Relaxed structures from a DFT study of a C vacancy near the interface of SiO2 on 4H-SiC(11-20)

They can include metastable forms and reference structures, such as a clean host or a free molecule. Learned potentials proposed many of the starting structures, and made any amorphous part.

A periodic cell (C79H4O57Si106, charge +4), relaxed in r2SCAN:
246
Lattice="10.6618 0 0 0 10.0772 0 0.455 0.5969 26.1351" pbc="T T T"
C 8.103 2.124 0.51
Si 2.793 0.185 0.574
C 2.827 2.094 0.569
Si 6.343 7.632 0.64
C 6.414 9.531 0.594
Si 8.123 0.231 0.69
Si 1.018 2.651 0.734
Si 6.335 2.74 0.733
Si 4.574 5.201 0.688
C 4.55 7.091 0.655
C 10.047 7.233 0.734
C 1.08 9.529 0.736
C 0.93 4.544 0.763
C 6.336 4.61 0.793
Si 9.916 5.363 0.756
Si 1.168 7.673 0.866
Si 5.454 0.172 2.129
Si 3.708 2.688 2.142
Si 9.015 2.743 2.108
Si 0.11 0.193 2.192
C 0.119 2.07 2.248
C 5.462 2.053 2.241
C 3.681 4.567 2.228
C 7.266 7.121 2.215
Si 3.711 7.714 2.221
Si 9.044 7.777 2.217
C 3.681 9.62 2.191
C 9.006 9.667 2.229
C 9.024 4.631 2.255
Si 1.905 5.172 2.26
Si 7.247 5.233 2.277
C 1.98 7.046 2.363
Si 2.728 0.233 3.601
C 2.793 2.073 3.732
C 8.13 2.1 3.715
Si 6.353 2.697 3.749
C 6.337 9.619 3.716
Si 8.135 0.215 3.751
Si 0.99 2.699 3.779
C 1.014 4.576 3.808
C 6.345 4.585 3.804
Si 4.575 5.19 3.76
Si 9.901 5.223 3.787
C 4.61 7.124 3.768
C 9.915 7.126 3.779
Si 1.03 7.719 3.799
Si 6.391 7.732 3.752
C 1.029 9.613 3.771
Si 0.124 0.188 5.3
Si 5.555 0.207 5.275
C 0.122 2.071 5.319
C 5.454 2.063 5.309
Si 3.681 2.691 5.279
Si 9.007 2.709 5.281
C 3.684 4.578 5.312
C 9.015 4.591 5.326
Si 1.905 5.194 5.327
Si 7.242 5.216 5.322
C 1.917 7.122 5.346
C 7.252 7.113 5.307
Si 3.703 7.576 5.306
Si 9.027 7.74 5.309
C 9.011 9.634 5.298
Si 8.137 0.188 6.835
C 2.797 2.066 6.826
C 8.121 2.076 6.836
Si 6.372 7.726 6.839
C 1.025 9.617 6.836
C 6.334 9.617 6.832
Si 2.75 0.21 6.925
Si 0.999 2.7 6.853
Si 6.351 2.698 6.86
C 1.022 4.585 6.87
C 6.35 4.584 6.863
Si 4.578 5.194 6.853
Si 9.903 5.219 6.856
C 4.587 7.117 6.85
C 9.914 7.116 6.853
Si 1.023 7.727 6.878
C 5.456 2.069 8.397
C 10.785 2.075 8.403
Si 3.686 2.698 8.383
Si 9.009 2.703 8.384
C 3.686 4.583 8.392
C 9.018 4.587 8.396
Si 1.909 5.215 8.408
Si 7.247 5.218 8.395
C 1.917 7.111 8.405
C 7.248 7.112 8.382
Si 3.687 7.722 8.392
Si 9.026 7.734 8.391
C 3.692 9.613 8.374
C 9.01 9.626 8.379
Si 5.466 10.257 8.388
Si 10.784 10.264 8.402
C 2.781 2.067 9.904
C 8.117 2.073 9.932
Si 6.349 2.701 9.932
C 1.026 4.587 9.949
C 6.357 4.583 9.941
Si 4.584 5.215 9.931
Si 9.914 5.22 9.928
C 4.59 7.107 9.91
C 9.92 7.114 9.928
Si 1.028 7.737 9.943
Si 6.367 7.732 9.922
C 1.011 9.631 9.935
C 6.348 9.622 9.924
Si 2.781 10.256 9.934
Si 8.125 10.255 9.928
Si 1.005 2.705 9.95
Si 3.659 2.697 11.429
Si 3.701 7.72 11.444
C 5.433 2.067 11.485
C 10.768 2.09 11.521
Si 8.998 2.706 11.466
C 3.695 4.575 11.47
C 9.034 4.587 11.47
Si 1.925 5.224 11.486
Si 7.264 5.216 11.465
C 1.929 7.116 11.472
C 7.281 7.108 11.453
Si 9.055 7.741 11.474
C 3.68 9.611 11.466
C 9.008 9.63 11.463
Si 5.446 10.249 11.466
Si 10.78 10.268 11.487
C 2.735 2.048 12.919
C 4.652 7.053 12.922
C 8.07 2.045 13.027
Si 6.339 2.707 12.981
C 6.372 4.566 13.034
Si 4.598 5.171 13.013
Si 9.952 5.245 12.992
C 9.956 7.127 13.02
Si 6.399 7.729 12.976
Si 1.075 7.759 13.026
C 1.001 9.635 13.022
C 6.316 9.626 12.999
Si 2.763 10.249 12.996
Si 8.099 10.226 13.007
Si 1.002 2.747 13.068
C 1.085 4.638 13.062
Si 3.519 2.637 14.439
Si 3.887 7.665 14.445
Si 8.974 2.748 14.476
C 9.047 4.621 14.498
Si 7.305 5.293 14.519
C 7.266 7.15 14.527
C 3.71 9.569 14.533
C 8.991 9.565 14.49
Si 10.705 10.23 14.535
C 10.724 2.049 14.6
C 3.731 4.508 14.605
Si 1.991 5.347 14.616
C 2.093 7.246 14.551
Si 9.031 7.704 14.559
Si 5.527 10.176 14.613
C 5.339 2.006 14.674
H 8.512 9.95 15.4
H 2.874 2.09 15.651
O 0.973 5.083 15.843
O 4.772 7.252 15.772
O 3.077 9.514 15.805
O 5.52 2.668 15.857
O 6.442 4.948 15.866
O 9.719 6.935 15.871
O 6.229 9.433 15.874
O 0.58 9.501 15.886
O 8.459 2.341 15.985
O 0.341 2.453 15.983
Si 4.965 4.318 16.029
Si 10.023 5.324 15.957
Si 6.325 7.783 16.035
Si 1.779 8.428 16.014
Si 9.692 2.801 16.984
O 9.609 4.423 17.24
O 4.327 4.579 17.447
O 1.678 7.606 17.367
O 6.97 7.419 17.459
O 9.714 2.033 18.354
Si 4.543 4.256 19.033
Si 1.738 7.779 18.991
Si 7.181 8.088 18.957
O 8.622 8.837 18.968
O 5.863 9.016 19.119
O 3.319 8.014 19.221
O 3.987 2.788 19.285
O 6.118 4.309 19.346
O 0.636 8.908 19.358
O 3.735 10.409 19.624
Si 9.316 2.081 19.93
O 3.743 5.311 19.917
O 1.396 6.453 19.854
Si 4.425 8.997 19.861
Si 9.837 9.181 20.011
O 7.762 2.431 20.115
Si 3.291 1.713 20.248
O 1.7 1.959 20.239
O 7.202 7.064 20.191
O 9.673 0.629 20.484
Si 6.882 3.671 20.633
O 10.162 3.181 20.746
Si 2.457 5.682 20.823
Si 0.991 2.949 21.303
O 7.748 4.826 21.338
O 1.75 4.369 21.418
O 9.716 8.355 21.386
O 4.633 8.61 21.413
Si 7.182 6.306 21.621
O 5.803 3.212 21.723
O 3.695 1.769 21.81
O 3.019 6.594 22.045
O 5.663 6.307 22.197
Si 4.424 7.334 22.382
Si 4.993 2.191 22.647
O 1.01 2.267 22.789
O 8.116 6.955 22.778
Si 8.986 8.315 22.814
O 5.885 0.9 22.982
O 7.992 9.544 23.148
Si 7.186 0.644 23.891
O 8.076 2.006 23.921
O 4.433 7.882 23.909
O 4.552 2.9 24.029
O 10.044 3.776 24.043
O 10.141 8.26 23.964
Si 0.855 3.119 24.141
O 2.214 4.019 24.342
O 7.581 4.551 24.425
Si 8.641 3.298 24.701
Si 3.642 3.678 25.08
Si 3.966 8.351 25.354
Si 10.302 8.973 25.382
O 6.477 10.485 25.38
O 4.309 5.105 25.522
Si 7.769 5.804 25.462
O 7.449 7.43 25.46
O 0.982 9.949 25.525
O 3.884 9.994 25.481
O 9.172 10.122 25.531
O 0.757 2.445 25.629
H 6.008 2.874 25.724
O 9.374 5.665 25.663
O 2.478 7.748 25.701
H 1.91 5.535 26.023

A periodic cell (C79H4O57Si106, charge -1, net moment 1 μB), relaxed in r2SCAN:
246
Lattice="10.6618 0 0 0 10.0772 0 0.455 0.5969 26.1351" pbc="T T T"
C 8.131 2.138 0.514
Si 2.84 0.178 0.612
C 2.846 2.107 0.576
C 6.464 9.542 0.594
Si 8.169 0.232 0.71
Si 4.593 5.223 0.725
C 4.579 7.11 0.666
C 10.077 7.242 0.742
Si 6.373 7.646 0.664
Si 1.044 2.656 0.778
Si 6.352 2.746 0.763
C 0.953 4.552 0.783
C 6.356 4.617 0.811
Si 9.941 5.373 0.792
C 1.129 9.533 0.761
Si 1.205 7.69 0.901
Si 5.484 0.166 2.119
Si 9.041 2.746 2.14
C 5.478 2.057 2.239
Si 3.717 2.712 2.175
C 3.706 4.593 2.238
C 7.294 7.121 2.219
Si 9.074 7.792 2.242
C 3.716 9.647 2.158
C 9.075 9.68 2.226
Si 0.201 0.188 2.253
C 0.141 2.072 2.262
C 9.045 4.639 2.271
Si 1.931 5.188 2.299
Si 7.263 5.241 2.312
Si 3.742 7.75 2.274
C 2.006 7.057 2.382
Si 8.146 0.206 3.744
C 2.803 2.139 3.707
C 8.142 2.101 3.709
C 6.401 9.624 3.656
Si 3.004 0.272 3.799
Si 1.026 2.704 3.792
Si 6.351 2.692 3.778
C 1.027 4.585 3.824
C 6.351 4.59 3.81
Si 4.578 5.242 3.803
Si 9.926 5.235 3.813
C 4.607 7.15 3.815
C 9.942 7.14 3.791
Si 1.081 7.747 3.85
Si 6.383 7.751 3.763
C 1.141 9.634 3.811
Si 5.293 0.129 5.097
Si 0.153 0.168 5.316
C 0.134 2.061 5.318
C 5.453 2.056 5.292
Si 3.685 2.691 5.286
Si 9.021 2.694 5.285
C 3.69 4.582 5.329
C 9.021 4.583 5.328
Si 7.241 5.212 5.337
C 7.252 7.11 5.311
Si 9.024 7.74 5.317
C 9.016 9.63 5.288
Si 1.925 5.219 5.351
C 1.931 7.109 5.376
Si 3.713 7.844 5.454
Si 8.072 0.166 6.804
C 2.797 2.01 6.814
C 8.116 2.058 6.824
Si 6.334 2.663 6.834
Si 6.337 7.729 6.84
C 6.262 9.613 6.77
Si 2.772 10.101 6.799
Si 1.027 2.661 6.859
C 1.022 4.56 6.875
C 6.35 4.557 6.863
Si 4.576 5.188 6.869
Si 9.907 5.199 6.863
C 4.596 7.055 6.906
C 9.898 7.092 6.862
Si 1.008 7.718 6.88
C 0.957 9.595 6.883
Si 5.425 10.225 8.35
C 5.446 2.043 8.386
C 10.772 2.052 8.405
Si 3.662 2.647 8.361
Si 8.997 2.675 8.376
C 3.675 4.541 8.399
C 9.008 4.564 8.394
Si 1.907 5.189 8.407
Si 7.231 5.196 8.39
C 1.906 7.087 8.414
C 7.235 7.094 8.384
Si 3.687 7.705 8.403
Si 9.002 7.72 8.387
C 3.662 9.587 8.414
C 8.961 9.608 8.373
Si 10.749 10.237 8.394
C 2.768 2.037 9.907
C 8.101 2.05 9.923
Si 0.996 2.672 9.947
Si 6.324 2.668 9.927
C 6.345 4.558 9.936
Si 4.567 5.18 9.93
Si 9.9 5.194 9.922
C 4.574 7.072 9.93
C 9.902 7.09 9.926
Si 1.012 7.715 9.937
Si 6.345 7.712 9.914
C 0.98 9.605 9.941
C 6.315 9.601 9.913
Si 2.764 10.224 9.921
Si 8.089 10.23 9.912
C 1.012 4.561 9.951
Si 3.647 2.66 11.434
C 7.26 7.088 11.45
Si 3.684 7.696 11.444
C 5.425 2.05 11.482
C 10.753 2.064 11.518
Si 8.983 2.675 11.46
C 3.677 4.542 11.472
C 9.016 4.564 11.461
Si 1.911 5.193 11.482
Si 7.238 5.191 11.464
C 1.908 7.087 11.473
Si 9.029 7.721 11.46
C 3.65 9.585 11.474
C 8.981 9.607 11.457
Si 5.415 10.233 11.45
Si 10.758 10.241 11.478
C 2.715 2.018 12.924
C 4.628 7.019 12.92
C 8.063 2.032 13
Si 6.309 2.671 13.037
C 6.359 4.555 13.026
Si 4.577 5.142 13.011
Si 9.93 5.215 12.974
C 9.933 7.098 13.012
Si 1.052 7.728 13.019
Si 6.363 7.723 12.957
C 0.975 9.604 13.022
C 6.282 9.614 12.992
Si 2.742 10.215 13.001
Si 8.061 10.211 12.988
Si 0.997 2.708 13.065
C 1.061 4.606 13.06
Si 3.546 2.578 14.445
Si 8.952 2.715 14.447
Si 3.839 7.665 14.414
C 9.016 4.596 14.487
Si 7.265 5.285 14.502
C 7.241 7.146 14.51
C 2.054 7.191 14.546
Si 9 7.688 14.532
C 3.699 9.507 14.496
C 8.965 9.543 14.474
Si 10.675 10.201 14.52
C 5.335 2.024 14.57
C 10.697 2.021 14.594
C 3.704 4.482 14.602
Si 1.97 5.31 14.608
Si 5.427 10.206 14.583
H 8.47 9.92 15.377
H 2.853 2.065 15.643
O 0.939 5.042 15.84
O 4.741 7.251 15.757
O 3.04 9.462 15.828
O 6.181 9.454 15.844
O 5.455 2.679 15.886
O 6.417 4.994 15.87
Si 9.993 5.3 15.921
O 9.68 6.911 15.863
O 0.538 9.451 15.878
O 8.428 2.325 15.975
O 0.317 2.416 16.005
Si 4.969 4.27 15.996
Si 6.28 7.807 15.98
Si 1.762 8.392 15.97
Si 9.662 2.793 16.949
O 9.578 4.413 17.229
O 4.346 4.603 17.438
O 6.935 7.482 17.438
O 1.645 7.591 17.36
O 9.667 2.056 18.353
Si 7.173 8.123 18.921
Si 4.562 4.279 18.997
Si 1.739 7.795 18.955
O 8.621 8.869 18.975
O 3.322 8.037 19.209
O 5.87 9.066 19.151
O 4.02 2.81 19.308
O 6.132 4.331 19.357
O 0.646 8.93 19.355
O 3.715 10.43 19.632
Si 9.317 2.111 19.927
O 3.757 5.323 19.905
O 1.411 6.484 19.856
Si 4.418 9.023 19.859
Si 9.847 9.207 20.006
O 7.767 2.455 20.172
O 7.204 7.089 20.155
Si 3.316 1.744 20.264
O 1.725 1.994 20.262
O 9.69 0.658 20.478
O 10.18 3.204 20.739
Si 6.883 3.709 20.654
Si 2.479 5.709 20.809
Si 1.002 2.98 21.321
O 7.758 4.874 21.331
O 1.755 4.404 21.406
O 9.755 8.39 21.387
O 4.61 8.642 21.415
Si 7.194 6.358 21.601
O 5.8 3.273 21.746
O 3.738 1.778 21.819
O 3.036 6.614 22.035
O 5.675 6.358 22.172
Si 4.429 7.37 22.401
Si 5.023 2.223 22.678
O 8.132 7.015 22.739
O 1.03 2.305 22.799
Si 9.021 8.362 22.823
O 5.949 0.952 22.97
O 8.034 9.603 23.104
Si 7.242 0.685 23.911
O 8.121 2.054 23.912
O 4.435 7.9 23.917
O 4.559 2.922 24.041
O 10.072 3.803 24.043
O 10.166 8.293 23.969
Si 0.885 3.155 24.172
O 2.253 4.041 24.329
O 7.623 4.585 24.429
Si 8.676 3.328 24.75
Si 3.662 3.692 25.13
Si 3.991 8.375 25.391
Si 10.336 8.997 25.414
O 6.524 10.479 25.357
O 4.342 5.123 25.53
Si 7.791 5.814 25.511
O 7.473 7.437 25.459
O 0.994 9.98 25.538
O 3.894 10.015 25.452
O 9.184 10.138 25.507
O 0.783 2.476 25.639
H 6.049 2.904 25.725
O 9.401 5.671 25.684
O 2.502 7.763 25.711
H 1.936 5.549 26.05

A periodic cell (C79H4O57Si106, charge -2), relaxed in r2SCAN:
246
Lattice="10.6618 0 0 0 10.0772 0 0.455 0.5969 26.1351" pbc="T T T"
C 8.106 2.116 0.512
Si 2.817 0.156 0.575
C 2.826 2.087 0.576
C 4.553 7.077 0.632
C 6.424 9.517 0.598
Si 8.118 0.207 0.7
Si 4.57 5.193 0.729
C 10.056 7.225 0.727
Si 6.345 7.619 0.659
C 1.095 9.521 0.729
Si 1.028 2.646 0.782
Si 6.329 2.724 0.776
C 0.938 4.539 0.777
C 6.338 4.593 0.816
Si 9.925 5.356 0.79
Si 1.184 7.676 0.887
Si 9.028 2.735 2.144
C 3.686 9.619 2.097
Si 5.452 0.143 2.152
Si 0.126 0.177 2.204
Si 3.699 2.657 2.206
C 3.688 4.556 2.249
C 7.283 7.101 2.201
Si 9.048 7.775 2.228
C 9.023 9.665 2.192
C 5.467 2.033 2.253
C 0.126 2.063 2.261
C 9.032 4.622 2.267
Si 1.92 5.175 2.298
Si 7.248 5.223 2.318
Si 3.736 7.726 2.251
C 1.987 7.045 2.366
Si 8.147 0.199 3.739
C 8.139 2.094 3.717
Si 6.374 7.741 3.749
C 0.968 9.612 3.725
C 6.421 9.616 3.671
Si 2.801 10.101 3.721
C 2.808 2.003 3.752
Si 1.037 2.671 3.804
Si 6.341 2.666 3.796
C 1.034 4.569 3.826
C 6.34 4.574 3.82
Si 9.922 5.218 3.81
Si 4.569 5.276 3.806
C 9.907 7.114 3.773
C 4.623 7.17 3.759
Si 1.036 7.733 3.836
Si 0.137 0.164 5.307
C 5.449 1.995 5.316
C 0.133 2.058 5.327
Si 3.69 2.658 5.292
Si 9.025 2.698 5.292
C 3.692 4.579 5.317
C 9.023 4.583 5.332
Si 7.241 5.218 5.335
Si 1.947 5.283 5.338
C 7.25 7.113 5.309
Si 9.019 7.735 5.314
Si 3.71 8.4 5.303
C 9.015 9.629 5.298
Si 5.486 10.089 5.282
C 1.92 7.179 5.35
C 2.808 2.007 6.824
C 8.133 2.074 6.841
Si 6.339 2.672 6.842
Si 4.569 5.283 6.827
C 4.587 7.178 6.849
Si 8.148 0.177 6.854
Si 1.041 2.677 6.855
C 1.039 4.582 6.867
C 6.344 4.579 6.862
Si 9.921 5.214 6.858
C 9.903 7.105 6.865
Si 1.023 7.74 6.856
Si 6.348 7.738 6.853
C 0.959 9.62 6.89
C 6.416 9.618 6.883
Si 2.793 10.104 6.856
C 5.464 2.06 8.403
C 10.793 2.075 8.415
Si 3.683 2.674 8.356
Si 9.018 2.696 8.382
C 3.694 4.579 8.382
C 9.024 4.58 8.399
Si 1.923 5.219 8.396
Si 7.244 5.209 8.387
C 1.922 7.114 8.407
C 7.258 7.099 8.398
Si 3.711 7.736 8.373
Si 9.023 7.733 8.392
C 9.02 9.623 8.414
Si 5.465 10.239 8.384
Si 10.784 10.256 8.407
C 3.694 9.615 8.465
C 2.791 2.066 9.916
C 8.122 2.067 9.934
Si 1.019 2.697 9.948
Si 6.345 2.686 9.935
C 6.361 4.574 9.942
Si 4.583 5.204 9.917
Si 9.92 5.214 9.921
C 4.591 7.093 9.927
C 9.928 7.107 9.936
Si 1.04 7.735 9.93
Si 6.363 7.725 9.916
C 6.346 9.616 9.946
Si 2.799 10.249 9.946
Si 8.12 10.246 9.927
C 1.032 4.583 9.952
C 1.019 9.627 9.957
Si 3.669 2.682 11.438
Si 3.707 7.715 11.44
C 5.446 2.067 11.495
C 10.775 2.083 11.525
Si 9.005 2.693 11.463
C 3.698 4.563 11.473
C 9.036 4.581 11.466
Si 1.932 5.214 11.478
Si 7.257 5.208 11.463
C 1.931 7.107 11.477
C 7.282 7.104 11.458
Si 9.053 7.737 11.462
C 3.678 9.605 11.502
C 9.009 9.624 11.475
Si 5.441 10.249 11.469
Si 10.786 10.259 11.483
C 2.736 2.036 12.932
C 4.651 7.037 12.923
C 8.085 2.048 13.008
Si 6.33 2.688 13.043
C 6.38 4.571 13.032
Si 4.599 5.161 13.006
Si 9.951 5.232 12.974
C 9.955 7.114 13.02
Si 1.075 7.745 13.017
Si 6.386 7.739 12.96
C 0.999 9.621 13.034
C 6.308 9.63 13.012
Si 2.767 10.232 13.017
Si 8.087 10.227 12.999
Si 1.019 2.726 13.068
C 1.082 4.623 13.063
Si 3.568 2.595 14.448
Si 8.973 2.732 14.449
Si 3.859 7.681 14.414
C 9.038 4.612 14.492
Si 7.286 5.3 14.503
C 2.075 7.207 14.549
C 7.264 7.16 14.514
Si 9.023 7.703 14.536
C 3.72 9.523 14.514
C 8.989 9.559 14.489
Si 10.698 10.217 14.526
C 5.357 2.039 14.579
C 10.717 2.037 14.601
C 3.725 4.499 14.602
Si 1.99 5.326 14.605
Si 5.451 10.22 14.595
H 8.496 9.933 15.393
H 2.878 2.086 15.65
O 0.962 5.056 15.842
O 4.759 7.26 15.758
O 5.474 2.696 15.896
O 6.437 5.009 15.875
Si 10.015 5.314 15.922
O 9.7 6.925 15.872
O 0.565 9.472 15.887
O 3.068 9.465 15.851
O 6.2 9.464 15.861
O 8.445 2.345 15.978
O 0.335 2.429 16.016
Si 4.988 4.287 15.992
Si 6.297 7.815 15.978
Si 1.782 8.403 15.971
Si 9.678 2.808 16.953
O 9.602 4.428 17.235
O 4.354 4.616 17.433
O 6.945 7.475 17.436
O 1.642 7.593 17.356
O 9.667 2.066 18.356
Si 1.726 7.786 18.95
Si 7.168 8.114 18.917
Si 4.552 4.273 18.988
O 8.609 8.871 18.976
O 5.86 9.05 19.144
O 3.305 8.036 19.211
O 3.978 2.815 19.291
O 6.12 4.299 19.354
O 0.632 8.915 19.359
O 3.723 10.431 19.618
O 1.398 6.464 19.836
Si 9.312 2.106 19.927
O 3.755 5.326 19.892
Si 4.41 9.016 19.853
Si 9.835 9.199 20.01
O 7.2 7.07 20.141
O 7.76 2.437 20.173
Si 3.299 1.736 20.254
O 1.704 1.967 20.258
O 9.689 0.653 20.475
O 10.171 3.199 20.742
Si 6.868 3.685 20.656
Si 2.469 5.694 20.793
Si 0.994 2.961 21.322
O 7.743 4.856 21.322
O 1.759 4.381 21.383
O 9.728 8.381 21.385
O 4.599 8.633 21.407
Si 7.175 6.34 21.589
O 5.784 3.252 21.744
O 3.72 1.773 21.806
O 3.013 6.607 22.014
O 5.65 6.337 22.139
Si 4.41 7.354 22.387
Si 5.001 2.206 22.681
O 8.105 7 22.725
O 1.019 2.292 22.797
Si 8.989 8.349 22.824
O 5.921 0.93 22.963
O 7.996 9.586 23.094
Si 7.207 0.664 23.92
O 8.082 2.035 23.913
O 4.414 7.873 23.898
O 4.533 2.904 24.038
O 10.043 3.767 24.032
O 10.134 8.275 23.959
Si 0.863 3.137 24.177
O 2.234 4.021 24.322
O 7.601 4.566 24.427
Si 8.648 3.306 24.758
Si 3.64 3.672 25.139
O 7.457 7.412 25.449
Si 3.964 8.351 25.374
Si 10.303 8.98 25.409
O 3.849 9.991 25.399
O 6.473 10.455 25.355
O 4.327 5.099 25.523
Si 7.771 5.79 25.518
O 0.959 9.964 25.503
O 9.14 10.114 25.492
O 0.762 2.464 25.641
H 6.023 2.883 25.739
O 9.384 5.639 25.681
O 2.472 7.744 25.687
H 1.922 5.539 26.047

A periodic cell (C79H4O57Si106, charge -4), relaxed in r2SCAN:
246
Lattice="10.6618 0 0 0 10.0772 0 0.455 0.5969 26.1351" pbc="T T T"
C 8.1 2.116 0.522
Si 2.822 0.145 0.65
C 2.821 2.077 0.589
C 6.421 9.52 0.614
Si 8.116 0.203 0.726
C 4.552 7.079 0.651
C 10.052 7.221 0.74
Si 6.342 7.625 0.68
Si 1.028 2.636 0.812
Si 6.32 2.719 0.803
C 0.934 4.532 0.788
C 6.334 4.591 0.827
Si 4.567 5.196 0.75
Si 9.923 5.351 0.811
C 1.096 9.514 0.763
Si 1.183 7.672 0.914
Si 5.436 0.138 2.192
Si 3.682 2.658 2.229
Si 9.026 2.726 2.167
C 3.686 4.55 2.246
C 7.278 7.103 2.212
C 3.684 9.618 2.169
C 9.021 9.663 2.213
Si 0.144 0.163 2.256
C 5.459 2.033 2.269
C 0.117 2.05 2.272
C 9.026 4.619 2.278
Si 1.919 5.164 2.318
Si 7.243 5.227 2.334
Si 3.728 7.737 2.293
Si 9.041 7.779 2.25
C 1.985 7.035 2.381
C 2.79 2.061 3.741
C 8.137 2.083 3.724
C 6.374 9.613 3.7
Si 8.104 0.186 3.765
Si 1.041 2.669 3.807
Si 6.344 2.666 3.821
C 1.016 4.559 3.828
C 6.348 4.566 3.82
Si 4.576 5.232 3.803
Si 9.921 5.221 3.823
C 4.626 7.09 3.76
C 9.908 7.116 3.784
Si 6.353 7.75 3.771
C 1.006 9.609 3.764
Si 1.048 7.739 3.856
Si 2.912 10.142 3.971
Si 0.144 0.155 5.314
C 0.133 2.056 5.334
C 5.469 2.055 5.324
Si 3.688 2.664 5.298
Si 9.026 2.686 5.297
C 3.688 4.575 5.323
C 9.017 4.578 5.338
Si 1.926 5.235 5.344
Si 7.235 5.21 5.341
C 7.247 7.106 5.314
Si 9.012 7.741 5.319
Si 3.703 8.081 5.318
C 9.006 9.626 5.301
Si 5.216 10.127 5.297
C 1.905 7.094 5.357
Si 2.916 10.132 6.618
Si 8.108 0.164 6.836
C 2.794 2.062 6.845
C 8.132 2.062 6.845
Si 6.343 2.673 6.829
Si 4.576 5.236 6.842
Si 1.035 7.747 6.847
Si 6.331 7.746 6.84
Si 1.048 2.674 6.864
C 1.022 4.571 6.879
C 6.353 4.57 6.875
Si 9.921 5.216 6.856
C 4.593 7.093 6.864
C 9.904 7.106 6.865
C 0.997 9.617 6.864
C 6.371 9.615 6.862
Si 3.667 2.672 8.347
Si 3.705 7.743 8.347
C 5.457 2.057 8.399
C 10.787 2.062 8.418
Si 9.018 2.684 8.372
C 3.692 4.568 8.399
C 9.021 4.575 8.399
Si 1.924 5.208 8.386
Si 7.241 5.212 8.383
C 1.921 7.104 8.405
C 7.255 7.1 8.396
Si 9.019 7.738 8.379
C 3.693 9.61 8.411
C 9.02 9.621 8.4
Si 5.448 10.232 8.354
Si 10.804 10.243 8.367
C 2.787 2.053 9.917
C 8.118 2.062 9.933
Si 1.021 2.686 9.931
Si 6.338 2.68 9.916
C 6.359 4.57 9.943
Si 4.583 5.207 9.905
Si 9.92 5.209 9.909
C 4.59 7.095 9.92
C 9.927 7.102 9.932
Si 1.039 7.733 9.913
Si 6.36 7.73 9.901
C 1.019 9.62 9.945
C 6.347 9.617 9.942
Si 2.802 10.235 9.887
Si 8.119 10.24 9.906
C 1.03 4.576 9.952
Si 3.665 2.674 11.422
Si 9.002 2.687 11.449
Si 3.707 7.717 11.42
Si 9.051 7.735 11.447
Si 5.438 10.245 11.449
C 5.442 2.062 11.492
C 10.771 2.078 11.524
C 3.696 4.558 11.47
C 9.034 4.576 11.464
Si 1.931 5.209 11.465
Si 7.255 5.204 11.451
C 1.931 7.101 11.472
C 7.282 7.1 11.455
C 3.675 9.602 11.485
C 9.01 9.62 11.467
Si 10.788 10.254 11.46
C 2.733 2.031 12.929
C 4.65 7.034 12.917
Si 6.384 7.737 12.946
C 8.08 2.043 13.006
Si 6.325 2.683 13.029
C 6.377 4.567 13.031
Si 4.596 5.158 12.992
Si 9.949 5.228 12.96
C 9.955 7.109 13.015
Si 1.075 7.742 13.001
C 0.999 9.616 13.025
C 6.307 9.626 13.005
Si 2.768 10.227 12.993
Si 8.086 10.221 12.981
Si 1.016 2.72 13.055
C 1.079 4.619 13.06
Si 3.563 2.591 14.437
Si 8.969 2.727 14.438
Si 3.858 7.679 14.4
C 9.034 4.608 14.488
Si 7.281 5.298 14.493
C 2.074 7.203 14.544
C 7.263 7.158 14.511
Si 9.022 7.7 14.522
C 3.718 9.52 14.502
C 8.988 9.555 14.479
Si 10.698 10.212 14.508
C 5.351 2.036 14.572
C 10.713 2.033 14.594
C 3.722 4.496 14.599
Si 1.987 5.321 14.592
Si 5.449 10.217 14.577
H 8.495 9.93 15.382
H 2.882 2.091 15.65
O 0.96 5.057 15.839
O 4.757 7.262 15.756
O 3.066 9.464 15.849
O 5.479 2.695 15.893
O 6.435 5.011 15.874
Si 10.013 5.314 15.908
O 9.695 6.924 15.869
O 0.563 9.471 15.879
O 6.194 9.467 15.856
O 8.443 2.345 15.977
O 0.334 2.423 16.017
Si 4.987 4.284 15.978
Si 6.295 7.818 15.965
Si 1.782 8.404 15.955
Si 9.677 2.812 16.942
O 9.604 4.431 17.23
O 4.361 4.61 17.43
O 6.938 7.487 17.436
O 1.643 7.603 17.353
O 9.661 2.079 18.355
Si 1.726 7.796 18.943
Si 7.164 8.118 18.917
Si 4.557 4.282 18.985
O 8.606 8.876 18.988
O 3.301 8.057 19.215
O 5.861 9.058 19.156
O 3.97 2.833 19.309
O 6.124 4.3 19.356
O 0.627 8.921 19.359
O 3.734 10.448 19.616
O 1.406 6.473 19.832
Si 9.317 2.121 19.927
O 3.767 5.349 19.883
Si 4.408 9.03 19.863
Si 9.834 9.208 20.02
O 7.195 7.071 20.139
O 7.766 2.452 20.184
Si 3.305 1.746 20.271
O 1.708 1.965 20.276
O 9.692 0.665 20.47
O 10.183 3.212 20.737
Si 6.865 3.695 20.669
Si 2.48 5.707 20.79
Si 0.999 2.969 21.336
O 7.735 4.871 21.328
O 1.774 4.387 21.367
O 9.741 8.397 21.398
O 4.588 8.648 21.415
Si 7.173 6.357 21.599
O 5.773 3.261 21.744
O 3.732 1.767 21.818
O 3.016 6.62 22.011
O 5.648 6.364 22.146
Si 4.405 7.376 22.412
Si 5.008 2.211 22.704
O 8.113 7.02 22.717
O 1.019 2.307 22.806
Si 8.998 8.368 22.843
O 5.942 0.944 22.964
O 8.005 9.606 23.086
Si 7.223 0.677 23.942
O 8.091 2.051 23.914
O 4.398 7.897 23.912
O 4.531 2.915 24.043
O 10.045 3.772 24.036
O 10.142 8.291 23.972
Si 0.865 3.146 24.202
O 2.241 4.019 24.323
O 7.607 4.577 24.431
Si 8.651 3.316 24.787
Si 3.64 3.666 25.172
Si 3.961 8.36 25.414
Si 10.304 8.987 25.44
O 3.85 9.997 25.442
O 6.48 10.456 25.356
O 4.327 5.098 25.531
Si 7.767 5.79 25.544
O 7.453 7.412 25.455
O 0.955 9.973 25.529
O 9.133 10.118 25.498
O 0.759 2.467 25.652
O 9.382 5.637 25.693
O 2.467 7.747 25.699
H 6.024 2.891 25.751
H 1.921 5.532 26.06
